Relaxed structures: I41/amd ZrSiO4(100) on R-3m KErS2(0001)

2 cells of ZrSiO4(100) on 6 of KErS2(0001), with [010] along [1-100]; the film is strained by +4.3% and −0.3% in the plane and −0.4% along its normal. The learned potential PET-MAD placed the film on the substrate, for up to three pairs of terminations. DFT then relaxed up to 6 Å on each side of the interface, with the rest of the substrate held and the rest of the film rigid, and the same atoms of each slab alone.

The interface (18 Er, 18 K, 96 O, 36 S, 24 Si and 24 Zr atoms), relaxed in r2SCAN+rVV10:
216
Lattice="-5.9693 -3.4464 0 5.9693 -10.3391 0 0 0 56" pbc="T T F"
K 1.967 -10.354 6.809
K -0.023 -6.907 6.809
K -2.013 -3.461 6.809
S 0.001 -11.486 8.7
S -1.989 -8.04 8.7
S 1.986 -8.043 8.667
S -3.979 -4.593 8.7
S -0.004 -4.596 8.667
S -1.993 -1.15 8.667
Er -0.019 -9.201 10.203
Er 3.993 -9.185 10.164
Er -2.009 -5.755 10.203
Er 2.003 -5.739 10.164
Er -3.999 -2.308 10.203
Er 0.013 -2.292 10.164
S 2.003 -10.33 11.69
S 0.013 -6.884 11.69
S 3.966 -6.9 11.692
S 1.976 -3.453 11.692
S -1.977 -3.437 11.69
S -0.014 -0.007 11.692
K 0 -11.488 13.829
K -1.99 -8.042 13.829
K 1.99 -8.042 13.829
K -3.979 -4.595 13.829
K 0 -4.595 13.829
K -1.99 -1.149 13.829
S 0 -9.19 15.993
S 3.979 -9.19 15.993
S -1.99 -5.744 15.993
S 1.99 -5.744 15.993
S -3.979 -2.298 15.993
S 0 -2.298 15.993
Er 1.99 -10.339 17.462
Er 0 -6.893 17.462
Er 3.98 -6.893 17.462
Er -1.99 -3.446 17.462
Er 1.99 -3.446 17.462
Er 0 0 17.462
S 0 -11.488 18.93
S -1.99 -8.042 18.93
S 1.99 -8.042 18.93
S -3.979 -4.595 18.93
S 0 -4.595 18.93
S -1.99 -1.149 18.93
K 0 -9.19 21.095
K 3.979 -9.19 21.095
K -1.99 -5.744 21.095
K 1.99 -5.744 21.095
K -3.979 -2.298 21.095
K 0 -2.298 21.095
S -0.004 -6.893 23.248
S 1.981 -10.357 23.273
S -1.975 -10.341 23.255
S -3.977 -6.875 23.259
S -5.96 -3.442 23.283
S -2.015 -3.445 23.278
Er -2.009 -8.051 24.727
Er 2.011 -8.036 24.713
Er 0.011 -4.578 24.719
Er -0.014 -11.504 24.776
Er -4.007 -4.6 24.784
Er -1.977 -1.141 24.764
S -0.01 -9.174 26.181
S 3.974 -9.182 26.198
S -1.98 -5.762 26.185
S 1.993 -5.742 26.195
S -0.006 -2.309 26.206
S 1.993 -12.624 26.28
K 0.016 -6.899 28.035
K 1.952 -10.19 28.142
K -1.947 -3.551 28.15
O 0.224 -10.633 30.386
O 2.656 -8.095 30.385
O -2.757 -5.448 30.391
O -0.32 -2.913 30.392
O 2.831 -10.714 31.396
Si -0.421 -9.583 31.441
O 4.924 -9.478 31.448
O -2.037 -9.24 31.442
Si 3.308 -9.132 31.449
O 0.052 -7.998 31.388
O -0.149 -5.546 31.397
O 1.942 -4.304 31.447
Si 0.326 -3.962 31.448
O -2.925 -2.83 31.407
Si -3.406 -4.412 31.456
O -5.021 -4.067 31.453
Zr 1.027 -12.112 31.59
Zr -1.961 -6.937 31.593
Zr 1.865 -6.606 31.591
Zr -1.124 -1.434 31.594
O 0.091 -10.443 32.774
O 2.8 -8.266 32.777
O -2.896 -5.279 32.782
O -0.185 -3.099 32.779
O 1.273 -12.496 33.632
O -1.71 -7.328 33.632
O 1.616 -6.216 33.632
O -1.37 -1.046 33.632
Zr 0.321 -10.854 34.841
Si 4.047 -10.417 34.841
O 2.441 -10.132 34.843
O -1.714 -9.829 34.84
O 4.604 -8.884 34.84
O 0.449 -8.58 34.843
Si -1.157 -8.296 34.84
Zr 2.569 -7.858 34.843
Zr -2.664 -5.686 34.845
Si 1.063 -5.248 34.84
O -0.543 -4.964 34.844
O -4.7 -4.659 34.841
O 1.62 -3.715 34.841
O -2.537 -3.41 34.843
Si -4.142 -3.126 34.84
Zr -0.416 -2.689 34.843
O 1.279 -12.52 36.049
O -1.706 -7.351 36.049
O 1.611 -6.192 36.049
O -1.373 -1.023 36.049
O 0.116 -10.501 36.919
O 2.771 -8.211 36.919
O -2.868 -5.332 36.919
O -0.214 -3.042 36.919
Zr 1.069 -12.154 38.129
O 2.773 -10.696 38.129
Si -0.435 -9.552 38.129
O 4.93 -9.452 38.129
O -2.041 -9.258 38.13
Si 3.324 -9.161 38.129
O 0.117 -8.018 38.129
Zr -1.915 -6.985 38.129
Zr 1.818 -6.561 38.13
O -0.212 -5.527 38.129
Si -3.42 -4.382 38.129
O 1.945 -4.282 38.129
O -5.026 -4.088 38.13
Si 0.339 -3.992 38.129
O -2.868 -2.849 38.129
Zr -1.167 -1.392 38.13
O 0.119 -10.5 39.339
O 2.771 -8.212 39.339
O -2.865 -5.331 39.339
O -0.214 -3.043 39.339
O 1.279 -12.519 40.209
O -1.706 -7.35 40.209
O 1.609 -6.193 40.209
O -1.376 -1.024 40.209
Zr 0.325 -10.869 41.419
Si 4.042 -10.413 41.419
O 2.436 -10.119 41.419
O -1.704 -9.835 41.419
O 4.594 -8.88 41.419
O 0.453 -8.59 41.419
Si -1.153 -8.3 41.418
Zr 2.562 -7.846 41.419
Zr -2.659 -5.7 41.419
Si 1.057 -5.244 41.419
O -0.549 -4.95 41.419
O -4.689 -4.665 41.419
O 1.609 -3.71 41.419
O -2.532 -3.421 41.419
Si -4.138 -3.13 41.418
Zr -0.423 -2.677 41.419
O 1.279 -12.52 42.628
O -1.706 -7.351 42.628
O 1.611 -6.192 42.629
O -1.373 -1.023 42.629
O 0.116 -10.501 43.498
O 2.771 -8.211 43.498
O -2.868 -5.332 43.498
O -0.214 -3.042 43.498
Zr 1.078 -12.17 44.708
O 2.761 -10.691 44.701
Si -0.431 -9.557 44.708
O 4.923 -9.442 44.701
O -2.037 -9.273 44.703
Si 3.318 -9.159 44.706
O 0.125 -8.024 44.701
Zr -1.907 -7.001 44.708
Zr 1.81 -6.546 44.709
O -0.224 -5.521 44.701
Si -3.415 -4.387 44.708
O 1.939 -4.272 44.701
O -5.021 -4.103 44.703
Si 0.333 -3.989 44.706
O -2.859 -2.854 44.701
Zr -1.175 -1.376 44.709
O 0.126 -10.522 45.916
O 2.762 -8.194 45.915
O -2.859 -5.352 45.916
O -0.223 -3.025 45.915
O 1.309 -12.575 46.764
O -1.675 -7.405 46.764
O 1.575 -6.145 46.764
O -1.41 -0.975 46.764
Zr 0.359 -10.933 47.952
Zr 2.525 -7.792 47.952
Zr -2.626 -5.763 47.952
Zr -0.46 -2.622 47.952
Si 4.058 -10.446 48.103
O 2.444 -10.086 48.122
O -1.671 -9.854 48.12
O 4.555 -8.869 48.122
O 0.44 -8.634 48.12
Si -1.175 -8.276 48.102
Si 1.074 -5.277 48.103
O -0.54 -4.917 48.122
O -4.655 -4.684 48.12
O 1.57 -3.699 48.122
O -2.545 -3.465 48.12
Si -4.159 -3.107 48.102
O 1.194 -12.377 49.153
O -1.791 -7.208 49.153
O 1.69 -6.345 49.153
O -1.294 -1.175 49.153

The strained slab of I41/amd ZrSiO4(100) alone (96 O, 24 Si and 24 Zr atoms), relaxed in r2SCAN+rVV10:
144
Lattice="-5.9693 -3.4464 0 5.9693 -10.3391 0 0 0 32" pbc="T T F"
O 0.202 -10.65 6.625
O 2.687 -8.061 6.625
O -2.783 -5.48 6.625
O -0.297 -2.892 6.625
O 2.812 -10.71 7.657
Si -0.416 -9.579 7.674
O 4.918 -9.494 7.657
O -2.029 -9.217 7.657
Si 3.305 -9.132 7.674
O 0.077 -8.001 7.656
O -0.172 -5.54 7.657
Si -3.401 -4.409 7.674
O 1.934 -4.324 7.657
O -5.014 -4.047 7.657
Si 0.321 -3.962 7.674
O -2.908 -2.831 7.656
Zr 1.038 -12.098 7.819
Zr -1.946 -6.928 7.819
Zr 1.851 -6.613 7.819
Zr -1.133 -1.444 7.819
O 0.086 -10.447 9.008
O 2.804 -8.263 9.008
O -2.899 -5.277 9.008
O -0.181 -3.094 9.008
O 1.27 -12.496 9.86
O -1.715 -7.326 9.86
O 1.621 -6.213 9.86
O -1.363 -1.043 9.86
Zr 0.321 -10.852 11.066
Si 4.048 -10.414 11.066
O 2.443 -10.131 11.069
O -1.713 -9.826 11.069
O 4.605 -8.882 11.068
O 0.449 -8.576 11.069
Si -1.157 -8.293 11.066
Zr 2.571 -7.856 11.066
Zr -2.664 -5.682 11.066
Si 1.064 -5.245 11.067
O -0.542 -4.962 11.069
O -4.698 -4.656 11.069
O 1.62 -3.712 11.068
O -2.535 -3.407 11.069
Si -4.141 -3.124 11.066
Zr -0.414 -2.686 11.066
O 1.28 -12.517 12.275
O -1.704 -7.347 12.275
O 1.613 -6.189 12.276
O -1.372 -1.02 12.276
O 0.118 -10.498 13.145
O 2.773 -8.208 13.146
O -2.867 -5.329 13.145
O -0.212 -3.039 13.146
Zr 1.071 -12.151 14.355
O 2.775 -10.693 14.356
Si -0.433 -9.548 14.356
O 4.931 -9.449 14.356
O -2.039 -9.254 14.356
Si 3.325 -9.158 14.355
O 0.119 -8.015 14.355
Zr -1.914 -6.981 14.355
Zr 1.819 -6.558 14.356
O -0.21 -5.523 14.356
Si -3.418 -4.379 14.356
O 1.947 -4.279 14.356
O -5.024 -4.085 14.356
Si 0.341 -3.989 14.355
O -2.866 -2.845 14.355
Zr -1.165 -1.389 14.356
O 0.121 -10.497 15.565
O 2.773 -8.209 15.565
O -2.864 -5.328 15.565
O -0.212 -3.039 15.565
O 1.28 -12.516 16.435
O -1.704 -7.347 16.435
O 1.61 -6.19 16.435
O -1.375 -1.021 16.435
Zr 0.327 -10.866 17.645
Si 4.044 -10.41 17.645
O 2.438 -10.116 17.646
O -1.702 -9.831 17.645
O 4.596 -8.876 17.645
O 0.454 -8.587 17.645
Si -1.151 -8.296 17.644
Zr 2.563 -7.843 17.645
Zr -2.658 -5.697 17.645
Si 1.059 -5.24 17.645
O -0.547 -4.946 17.646
O -4.687 -4.662 17.645
O 1.611 -3.707 17.645
O -2.53 -3.418 17.645
Si -4.136 -3.127 17.644
Zr -0.421 -2.673 17.645
O 1.28 -12.517 18.854
O -1.704 -7.347 18.854
O 1.613 -6.189 18.855
O -1.372 -1.02 18.855
O 0.118 -10.498 19.724
O 2.773 -8.208 19.725
O -2.867 -5.329 19.724
O -0.212 -3.039 19.725
Zr 1.079 -12.167 20.934
O 2.763 -10.688 20.927
Si -0.429 -9.553 20.934
O 4.925 -9.438 20.927
O -2.035 -9.269 20.929
Si 3.32 -9.155 20.933
O 0.127 -8.021 20.928
Zr -1.905 -6.998 20.934
Zr 1.812 -6.542 20.935
O -0.222 -5.518 20.927
Si -3.414 -4.384 20.934
O 1.94 -4.269 20.927
O -5.02 -4.1 20.929
Si 0.335 -3.986 20.933
O -2.857 -2.851 20.928
Zr -1.173 -1.373 20.935
O 0.128 -10.518 22.142
O 2.763 -8.191 22.142
O -2.857 -5.349 22.142
O -0.221 -3.022 22.142
O 1.311 -12.572 22.99
O -1.674 -7.402 22.99
O 1.577 -6.142 22.99
O -1.408 -0.972 22.99
Zr 0.36 -10.93 24.178
Zr 2.527 -7.789 24.178
Zr -2.624 -5.76 24.178
Zr -0.458 -2.619 24.178
Si 4.06 -10.443 24.33
O 2.446 -10.083 24.348
O -1.669 -9.85 24.346
O 4.556 -8.866 24.348
O 0.441 -8.631 24.346
Si -1.173 -8.273 24.329
Si 1.075 -5.274 24.33
O -0.539 -4.913 24.348
O -4.654 -4.681 24.346
O 1.572 -3.696 24.348
O -2.543 -3.462 24.346
Si -4.158 -3.104 24.329
O 1.196 -12.374 25.379
O -1.789 -7.205 25.379
O 1.692 -6.342 25.379
O -1.293 -1.172 25.379
